Relaxed surfaces of Zn2NBr (Pnma)

Miller indices refer to the conventional cell with roughly a = 6.2 Å, b = 6.1 Å, c = 7.6 Å. A slab's termination, or an adsorbate's site, needn't be the most stable one. Unless it was free, the lattice is the bulk crystal's, which may come from another functional.

A (011) slab (12 Br, 12 N and 24 Zn atoms), relaxed in r2SCAN+rVV10:
48
Lattice="6.1841 0 0 0 9.7145 0 0 0 28.1555" pbc="T T F"
Br 2.035 1.265 6.786
Br 0.443 7.278 7.242
Zn 2.325 8.79 7.491
N 5.927 3.439 8.501
Zn 0.185 1.715 8.938
N 3.455 8.323 8.95
Zn 5.348 8.566 9.089
Zn 4.374 3.984 9.244
Zn 1.165 4.303 9.223
Zn 3.179 6.606 9.546
N 0.41 0.101 9.853
N 2.822 4.822 9.904
Zn 2.272 9.355 10.128
Br 5.731 6.498 11.025
Br 3.546 1.62 11.065
Zn 5.892 0.256 11.579
Zn 2.896 4.493 11.772
Br 0.496 3.219 12.375
Br 2.55 8.048 12.39
N 5.68 9.581 13.4
N 3.473 4.595 13.558
Zn 5.323 5.043 13.691
Zn 0.067 7.836 13.758
Zn 3.866 0.084 13.899
Zn 0.774 0.984 14.256
Zn 3.159 2.946 14.397
Zn 2.231 5.739 14.464
N 0.381 6.187 14.598
N 2.588 1.201 14.756
Br 5.642 2.734 15.766
Br 3.588 7.563 15.78
Zn 5.988 6.289 16.384
Zn 2.8 0.812 16.577
Br 2.639 4.284 17.131
Br 0.454 9.162 17.091
Zn 5.364 1.427 18.027
N 3.502 0.967 18.303
N 5.914 5.96 18.251
Zn 0.087 4.176 18.61
Zn 4.257 6.479 18.932
Zn 1.282 6.798 18.911
Zn 2.256 2.216 19.066
N 0.363 2.459 19.206
Zn 3.277 9.067 19.217
N 2.835 7.343 19.655
Zn 5.417 1.992 20.665
Br 3.535 3.504 20.913
Br 5.128 9.517 21.369

A (101) slab (12 Br, 12 N and 24 Zn atoms), relaxed in r2SCAN+rVV10:
48
Lattice="6.0676 0 0 0 9.7877 0 0 0 30.2742" pbc="T T F"
Br 1.517 3.107 6.425
Br 1.517 7.375 6.994
Zn 1.517 4.986 7.627
N 1.517 5.366 9.522
Zn 1.517 7.284 9.469
N 4.551 1.02 10.046
Zn 3.047 0.058 10.26
Zn 6.054 0.058 10.26
Zn 0.064 4.81 10.516
Zn 2.97 4.81 10.516
N 1.517 8.821 10.549
Zn 4.551 2.422 11.269
N 4.551 4.352 11.354
Br 1.517 2.366 11.745
Zn 1.517 8.451 12.437
Br 4.551 7.801 12.473
Br 1.517 5.864 12.915
Zn 4.551 5.329 13.018
Br 4.551 1.563 13.791
Zn 1.517 1.399 14.166
N 1.517 9.271 14.165
N 4.551 4.944 14.894
Zn 0 3.907 15.137
Zn 3.034 3.907 15.137
Zn 0 8.801 15.137
Zn 3.034 8.801 15.137
N 1.517 2.87 15.38
Zn 4.551 6.415 16.108
N 4.551 8.331 16.11
Br 1.517 6.252 16.483
Zn 1.517 2.486 17.256
Br 4.551 1.95 17.359
Br 1.517 0.014 17.802
Zn 4.551 9.151 17.837
Br 4.551 5.448 18.529
N 1.517 3.463 18.92
Zn 1.517 5.392 19.005
N 4.551 8.781 19.725
Zn 3.098 3.004 19.758
Zn 6.004 3.004 19.758
Zn 0.013 7.757 20.014
Zn 3.02 7.757 20.014
N 1.517 6.794 20.229
Zn 4.551 0.531 20.805
N 4.551 2.448 20.752
Zn 4.551 2.828 22.648
Br 4.551 0.439 23.28
Br 4.551 4.708 23.849

A (100) slab (16 Br, 16 N and 32 Zn atoms), relaxed in r2SCAN+rVV10:
64
Lattice="6.0676 0 0 0 15.1732 0 0 0 24.7155" pbc="T T F"
Br 1.449 0.863 6.96
Br 1.626 8.442 6.961
N 1.582 4.748 7.233
N 1.492 12.329 7.224
Zn 5.232 1.163 7.526
Zn 3.909 8.747 7.523
Zn 2.994 3.649 7.567
Zn 0.08 11.233 7.566
Zn 3.017 11.443 7.647
Zn 0.057 3.861 7.655
N 4.604 2.857 8.071
Br 4.676 6.6 8.111
N 4.537 10.44 8.069
Br 4.468 14.187 8.099
Zn 1.653 6.018 8.574
Zn 1.43 13.606 8.56
Zn 4.409 2.605 10.001
Zn 4.716 10.194 10.002
Br 1.625 2.872 10.417
N 1.564 6.655 10.366
Br 1.457 10.455 10.412
N 1.517 14.241 10.352
Zn 6.047 7.579 10.704
Zn 3.098 15.159 10.704
Zn 0.083 0.156 10.809
Zn 2.997 7.743 10.818
N 4.56 1.047 11.155
N 4.58 8.638 11.162
Br 4.617 4.757 11.264
Br 4.51 12.34 11.258
Zn 1.616 5.208 11.634
Zn 1.443 12.793 11.614
Zn 4.555 1.429 13.033
Zn 4.671 9.014 13.044
Br 1.427 0.963 13.401
Br 1.394 8.552 13.405
N 1.471 4.838 13.509
N 1.428 12.429 13.497
Zn 5.888 4.018 13.789
Zn 2.878 11.331 13.876
Zn 5.891 11.588 13.927
Zn 2.873 3.722 14.026
Br 4.415 6.666 14.233
Br 4.452 14.245 14.225
N 4.508 2.868 14.3
N 4.458 10.454 14.304
Zn 1.65 13.983 14.645
Zn 1.674 6.396 14.654
Zn 4.693 2.219 16.077
Zn 4.453 9.814 16.096
Br 1.652 2.804 16.562
N 1.501 6.647 16.588
Br 1.429 10.394 16.561
N 1.64 14.229 16.587
Zn 3.161 0.048 17.038
Zn 6.052 7.651 17.013
Zn 0.028 15.031 17.048
Zn 0.874 4.953 17.131
Zn 3.114 7.438 17.088
Zn 2.221 12.525 17.157
N 4.688 0.948 17.418
N 4.526 8.535 17.43
Br 4.66 4.65 17.694
Br 4.508 12.226 17.712

A (001) slab (8 Br, 8 N and 16 Zn atoms), relaxed in r2SCAN+rVV10:
32
Lattice="6.0676 0 0 0 6.1841 0 0 0 27.9972" pbc="T T F"
Br 4.386 0.213 7.228
N 1.547 2.666 7.286
Zn 2.086 0.925 7.567
Zn 0.006 3.058 8.166
Zn 2.968 3.335 8.244
N 4.577 3.54 9.174
Br 1.427 5.57 9.309
Zn 4.664 5.376 9.677
Zn 4.593 2.303 10.633
N 4.498 0.453 11.099
Br 1.472 2.542 11.224
Zn 2.875 0.095 11.955
Zn 5.903 6.142 12.239
Br 4.495 3.616 12.937
N 1.465 5.736 13.05
Zn 1.593 3.861 13.417
Zn 1.593 0.769 14.531
N 1.465 2.644 14.898
Br 4.495 0.524 15.011
Zn 5.903 3.05 15.709
Zn 2.875 3.187 15.993
Br 1.472 5.634 16.724
N 4.498 3.545 16.849
Zn 4.593 5.395 17.315
Zn 4.664 2.284 18.271
Br 1.427 2.478 18.639
N 4.577 0.448 18.774
Zn 2.968 0.243 19.704
Zn 0.006 6.15 19.782
Zn 2.086 4.017 20.381
Br 4.386 3.305 20.72
N 1.547 5.758 20.662

A (011) slab (20 Br, 20 N and 40 Zn atoms), relaxed in r2SCAN+rVV10 with the first 30 atoms held:
80
Lattice="6.1841 0 0 0 9.7145 0 0 0 37.6324" pbc="T T F"
Zn 0.75 0.97 14.426
Zn 2.342 5.827 14.426
N 2.627 1.258 14.657
N 0.465 6.115 14.657
Br 5.651 2.712 15.819
Br 3.626 7.569 15.819
Zn 3.092 1.068 16.447
Zn 0 5.925 16.447
Br 2.559 4.281 17.075
Br 0.533 9.138 17.075
N 3.557 0.877 18.237
N 5.719 5.734 18.237
Zn 5.434 1.166 18.468
Zn 3.842 6.023 18.468
Zn 0 4.03 18.816
Zn 3.092 8.887 18.816
Zn 2.342 2.037 19.165
Zn 0.75 6.894 19.165
N 0.465 2.325 19.395
N 2.627 7.183 19.395
Br 3.626 3.779 20.558
Br 5.651 8.636 20.558
Zn 0 2.135 21.185
Zn 3.092 6.992 21.185
Br 2.559 0.491 21.813
Br 0.533 5.348 21.813
N 5.719 1.945 22.976
N 3.557 6.802 22.976
Zn 3.842 2.233 23.206
Zn 5.434 7.09 23.206
Br 2.329 1.461 6.923
Br 0.579 7.471 7.15
Zn 2.488 8.935 7.47
N 5.978 3.389 8.518
N 3.579 8.36 8.922
Zn 0.23 1.709 9.081
Zn 5.477 8.56 9.117
Zn 4.402 3.959 9.184
Zn 1.194 4.309 9.218
Zn 3.245 6.628 9.415
N 2.875 4.859 9.817
N 0.529 0.082 9.933
Zn 2.41 9.37 10.129
Br 5.838 6.463 10.913
Br 3.658 1.612 11.112
Zn 6.078 0.111 11.683
Zn 3.042 4.677 11.685
Br 0.585 3.219 12.384
Br 2.622 8.016 12.394
N 3.557 4.667 13.481
N 5.727 9.527 13.492
Zn 5.439 4.966 13.696
Zn 3.87 0.102 13.791
Zn 0.016 7.813 14.033
Zn 3.101 2.97 14.105
Zn 0.009 0.233 23.527
Zn 3.109 5.104 23.599
Zn 0.778 3.1 23.842
Zn 2.347 7.951 23.936
N 2.635 3.39 24.141
N 0.465 8.25 24.151
Br 5.715 4.901 25.238
Br 3.677 9.698 25.249
Zn 2.986 3.092 25.949
Zn 6.135 8.24 25.947
Br 0.566 1.591 26.52
Br 2.746 6.454 26.72
Zn 5.502 3.547 27.504
N 3.621 3.121 27.699
N 5.967 8.058 27.815
Zn 0.153 6.289 28.218
Zn 4.286 8.608 28.414
Zn 1.31 8.958 28.449
Zn 2.385 4.358 28.516
Zn 3.322 1.494 28.552
N 0.487 4.557 28.71
N 2.886 9.528 29.114
Zn 5.58 3.982 30.163
Br 3.671 5.447 30.482
Br 5.421 1.742 30.71
